Relaxed surfaces of Ti2CH (P3m1)

Miller indices refer to the conventional cell with roughly a = 3.1 Å, c = 5.0 Å. A slab's termination, or an adsorbate's site, needn't be the most stable one. Unless it was free, the lattice is the bulk crystal's, which may come from another functional.

A (0001) slab (3 C, 3 H and 6 Ti atoms), relaxed in r2SCAN with the first 4 atoms held:
12
Lattice="3.0794 0 0 -1.5397 2.6668 0 0 0 27.7908" pbc="T T F"
Ti 0 1.778 12.335
C 1.54 0.889 13.465
Ti 0 0 14.664
H 0 1.778 15.456
Ti 0 1.778 7.396
C 1.54 0.889 8.467
Ti 0 0 9.685
H 0 1.778 10.476
Ti 0 1.778 17.318
C 1.54 0.889 18.462
Ti 0 0 19.607
H 0 1.778 20.581

A (01-11) slab (7 C, 7 H and 14 Ti atoms), relaxed in r2SCAN with the first 12 atoms held:
28
Lattice="3.0794 0 0 -1.5397 5.6532 0 0 0 29.6874" pbc="T T F"
Ti 1.54 5.271 12.053
C 1.54 1.034 12.304
Ti 0 2.511 12.522
H 1.54 3.629 12.932
Ti 1.54 0.876 14.404
C 0 2.292 14.655
Ti 1.54 3.769 14.873
H 0 4.887 15.283
Ti 0 2.134 16.756
C 1.54 3.55 17.006
Ti 0 5.027 17.225
H 0 0.492 17.635
Ti 1.54 2.846 7.495
C 0 4.182 7.539
Ti 1.54 5.609 7.904
H 1.54 1.086 8.11
Ti 0 3.984 9.732
C 1.54 5.436 9.972
Ti 1.54 1.26 10.152
H 0 2.357 10.615
Ti 1.54 3.414 19.141
C 0 4.833 19.351
Ti 0 0.645 19.533
H 1.54 1.743 19.954
Ti 0 4.678 21.435
C 0 0.448 21.702
Ti 1.54 1.891 21.781
H 0 3.003 22.509

A (01-13) slab (8 C, 8 H and 16 Ti atoms), relaxed in r2SCAN with the first 12 atoms held:
32
Lattice="3.0794 0 0 -1.5397 9.4262 0 0 0 25.8107" pbc="T T F"
C 1.54 3.135 10.921
Ti 0 1.783 11.41
H 0 7.961 11.581
Ti 1.54 6.787 11.783
C 0 5.398 12.331
Ti 1.54 4.046 12.82
H 0 0.798 12.991
Ti 0 9.05 13.193
C 1.54 7.662 13.741
Ti 0 6.31 14.23
H 1.54 3.061 14.401
Ti 0 1.888 14.604
H 1.54 1.275 7.198
Ti 0 0.052 7.68
C 0 8.057 8.024
H 0 3.538 8.644
Ti 1.54 6.864 8.659
Ti 1.54 2.274 8.999
C 0 0.908 9.52
Ti 0 8.957 10.041
H 1.54 5.634 10.07
Ti 0 4.499 10.395
C 1.54 0.489 15.194
Ti 1.54 8.519 15.632
H 0 5.328 15.791
Ti 1.54 4.17 15.951
C 0 2.793 16.547
Ti 1.54 1.492 17.02
Ti 0 6.424 17.284
H 1.54 7.686 17.39
C 1.54 5.103 17.94
Ti 0 3.788 18.353

A (01-12) slab (7 C, 7 H and 14 Ti atoms), relaxed in r2SCAN with the first 12 atoms held:
28
Lattice="3.0794 0 0 0 7.3003 0 0 0 26.113" pbc="T T F"
Ti 0 3.893 10.992
H 1.54 5.083 11.02
C 1.54 2.424 11.261
Ti 0 1.003 11.479
Ti 1.54 5.841 12.813
H 0 7.031 12.841
C 0 4.373 13.082
Ti 1.54 2.952 13.3
Ti 0 0.489 14.634
H 1.54 1.68 14.662
C 1.54 6.321 14.903
Ti 0 4.9 15.121
H 1.54 1.321 7.251
Ti 0 0.044 7.482
C 1.54 5.867 7.544
Ti 0 4.575 7.937
H 0 3.104 9.099
Ti 1.54 1.923 9.185
C 0 0.486 9.462
Ti 1.54 6.34 9.705
Ti 1.54 2.42 16.401
H 0 3.607 16.452
C 0 0.96 16.731
Ti 1.54 6.8 16.941
Ti 0 4.391 18.13
C 1.54 2.949 18.53
H 1.54 5.571 18.452
Ti 0 1.597 18.676

A (12-33) slab (12 C, 12 H and 24 Ti atoms), relaxed in r2SCAN with the first 20 atoms held:
48
Lattice="5.8591 0 0 0.8092 8.1069 0 0 0 25.4447" pbc="T T F"
C 0.593 2.28 10.797
Ti 5.491 4.131 11.096
H 3.097 1.445 11.2
Ti 2.422 3.267 11.324
C 1.402 5.124 11.659
Ti 6.3 6.974 11.958
H 3.906 4.289 12.062
Ti 3.232 6.111 12.186
C 2.211 7.967 12.521
Ti 0.441 1.71 12.819
H 4.715 7.132 12.924
Ti 3.232 0.847 13.048
C 2.211 2.703 13.382
Ti 1.25 4.554 13.681
H 4.715 1.869 13.786
Ti 4.041 3.691 13.91
C 3.021 5.547 14.244
Ti 2.059 7.397 14.543
H 5.524 4.712 14.648
Ti 4.85 6.534 14.771
C 4.871 7.423 7.476
Ti 3.154 0.956 7.708
Ti 5.813 0.071 7.935
C 4.893 1.905 8.179
H 1.488 1.047 8.533
Ti 3.972 3.661 8.614
Ti 0.81 2.856 8.811
C 5.679 4.678 9.034
Ti 4.727 6.549 9.263
H 2.299 3.918 9.384
Ti 1.588 5.659 9.677
C 6.476 7.534 9.893
Ti 4.675 1.305 10.281
H 3.128 6.698 10.267
Ti 1.628 0.419 10.449
C 3.028 0.302 15.143
Ti 2.035 2.15 15.395
H 6.326 7.62 15.479
Ti 4.841 1.32 15.62
C 3.823 3.123 15.982
Ti 2.857 4.972 16.239
Ti 5.615 4.126 16.375
H 0.472 2.316 16.585
C 4.664 5.927 16.845
Ti 0.706 6.871 17.112
Ti 3.625 7.643 17.069
H 1.244 5.01 17.374
H 2.101 7.528 18.235

A (02-21) slab (8 C, 8 H and 16 Ti atoms), relaxed in r2SCAN with the first 13 atoms held:
32
Lattice="3.0794 0 0 -1.5397 10.3198 0 0 0 24.8324" pbc="T T F"
C 1.54 4.8 10.493
Ti 0 6.188 11.042
Ti 1.54 8.983 11.214
H 1.54 7.183 11.696
C 0 10.304 11.781
Ti 0 1.372 12.33
Ti 1.54 4.167 12.502
H 1.54 2.368 12.984
C 0 5.489 13.069
Ti 1.54 6.877 13.618
Ti 0 9.672 13.791
H 0 7.872 14.272
C 0 0.673 14.357
Ti 1.539 2.78 7.637
H 1.54 0.956 7.785
C 0 4.089 7.858
Ti 1.54 5.402 8.519
Ti 0 8.308 8.783
H 0 6.462 9.002
C 1.54 9.551 9.191
Ti 1.54 0.697 9.679
Ti 0 3.428 9.985
H 0 1.615 10.394
Ti 1.54 2.052 14.882
Ti 0 4.936 15.148
H 0 3.07 15.473
C 1.54 6.261 15.68
Ti 0 7.625 16.092
Ti 1.54 10.293 16.315
C 1.54 1.3 17.002
H 1.54 8.487 17.063
Ti 0 2.584 17.242
